Relaxed crystal structures

BiCl3 (Pnma), relaxed in PBE:
{"group": "Pnma", "cell": {"a": 8.534, "b": 8.83, "c": 6.873}, "sites": [["Bi", "4c", 0.0391, 0.25, 0.0158], ["Cl", "4c", 0.4264, 0.25, 0.1506], ["Cl", "8d", 0.1628, 0.5588, 0.1271]]}

Tl3BiCl6 (P42/mmc), relaxed in PBE:
{"group": "P4_2/mmc", "cell": {"a": 9.342, "c": 7.718}, "sites": [["Tl", "2a", 0, 0, 0], ["Tl", "4k", 0.2269, 0.5, 0.5], ["Bi", "2c", 0, 0.5, 0], ["Cl", "4m", 0.2929, 0.5, 0], ["Cl", "8o", 0, 0.2966, 0.2558]]}

Cs3Bi2Cl9 (P-3m1), relaxed in PBE:
{"group": "P-3m1", "cell": {"a": 7.866, "c": 9.708}, "sites": [["Cs", "1a", 0, 0, 0], ["Cs", "2d", "1/3", "2/3", 0.6538], ["Bi", "2d", "1/3", "2/3", 0.1812], ["Cl", "3e", 0.5, 0, 0], ["Cl", "6i", 0.1736, 0.8264, 0.3293]]}

Bi2BrCl5 (P1), relaxed in PBE:
{"group": "P1", "cell": {"a": 8.091, "b": 8.046, "c": 8.273, "alpha": 52.53, "beta": 52.37, "gamma": 52.48}, "sites": [["Bi", "1a", 0.339, 0.339, 0.339], ["Bi", "1a", 0.6722, 0.6722, 0.6731], ["Cl", "1a", 0.4537, 0.7136, 0.0716], ["Cl", "1a", 0.0819, 0.4575, 0.7018], ["Cl", "1a", 0.7113, 0.0865, 0.4438], ["Cl", "1a", 0.9255, 0.5616, 0.3092], ["Cl", "1a", 0.2942, 0.9306, 0.5712], ["Br", "1a", 0.5636, 0.2745, 0.9332]]}

TlBiCl4 (C2/c), relaxed in PBE:
{"group": "I2/a", "cell": {"a": 7.003, "b": 15.036, "c": 8.011, "beta": 100.12}, "sites": [["Tl", "4e", 0.25, 0.6442, 0], ["Bi", "4e", 0.25, 0.0829, 0], ["Cl", "8f", 0, 0.0436, 0.2217], ["Cl", "8f", 0.4757, 0.2062, 0.1555]]}

Bi2BrCl5 (Cm), relaxed in PBE:
{"group": "Cm", "cell": {"a": 7.285, "b": 12.374, "c": 7.438, "beta": 94.98}, "sites": [["Bi", "2a", 0, 0, 0.018], ["Bi", "2a", 0.0087, 0, 0.5197], ["Br", "2a", 0.3126, 0, 0.2559], ["Cl", "4b", 0.8685, 0.1457, 0.2837], ["Cl", "2a", 0.7175, 0, 0.7044], ["Cl", "4b", 0.1391, 0.1463, 0.806]]}

TlBi2Cl7 (Cmcm), relaxed in PBE:
{"group": "Cmcm", "cell": {"a": 7.497, "b": 14.034, "c": 14.62}, "sites": [["Tl", "4c", 0, 0.3451, 0.25], ["Bi", "8f", 0, 0.0759, 0.1194], ["Cl", "8e", 0.2492, 0, 0], ["Cl", "8f", 0, 0.2461, 0.0552], ["Cl", "4c", 0, 0.9204, 0.25], ["Cl", "8g", 0.2438, 0.1401, 0.25]]}

Cs3BiCl6 (P21/c), relaxed in PBE:
{"group": "P2_1/n", "cell": {"a": 8.185, "b": 8.587, "c": 11.692, "beta": 89.64}, "sites": [["Bi", "2a", 0, 0, 0], ["Cs", "2d", 0, 0, 0.5], ["Cs", "4e", 0.5237, 0.9342, 0.2497], ["Cl", "4e", 0.1133, 0.0452, 0.2182], ["Cl", "4e", 0.7318, 0.1777, 0.0538], ["Cl", "4e", 0.167, 0.2639, 0.9329]]}

Bi2BrCl5 (P1), relaxed in PBE:
{"group": "P1", "cell": {"a": 7.373, "b": 7.019, "c": 7.462, "alpha": 90.14, "beta": 95.81, "gamma": 119.98}, "sites": [["Bi", "1a", 0, 0, 0.018], ["Bi", "1a", 0.0072, 0.0178, 0.5201], ["Cl", "1a", 0.2881, 0.2979, 0.2582], ["Cl", "1a", 0.0112, 0.7192, 0.315], ["Br", "1a", 0.6988, 0.0034, 0.2327], ["Cl", "1a", 0.7179, 0.7196, 0.7006], ["Cl", "1a", 0.9982, 0.2999, 0.8139], ["Cl", "1a", 0.2852, 1.0128, 0.7913]]}

Bi2BrCl5 (P21/m), relaxed in PBE:
{"group": "P2_1/m", "cell": {"a": 7.165, "b": 12.655, "c": 7.422, "beta": 91.44}, "sites": [["Bi", "2e", 0.2446, 0.25, 0.0274], ["Bi", "2e", 0.252, 0.25, 0.5289], ["Br", "2e", 0.5617, 0.25, 0.2454], ["Cl", "4f", 0.1114, 0.3926, 0.2962], ["Cl", "2e", 0.9566, 0.25, 0.7296], ["Cl", "4f", 0.3844, 0.393, 0.8022]]}
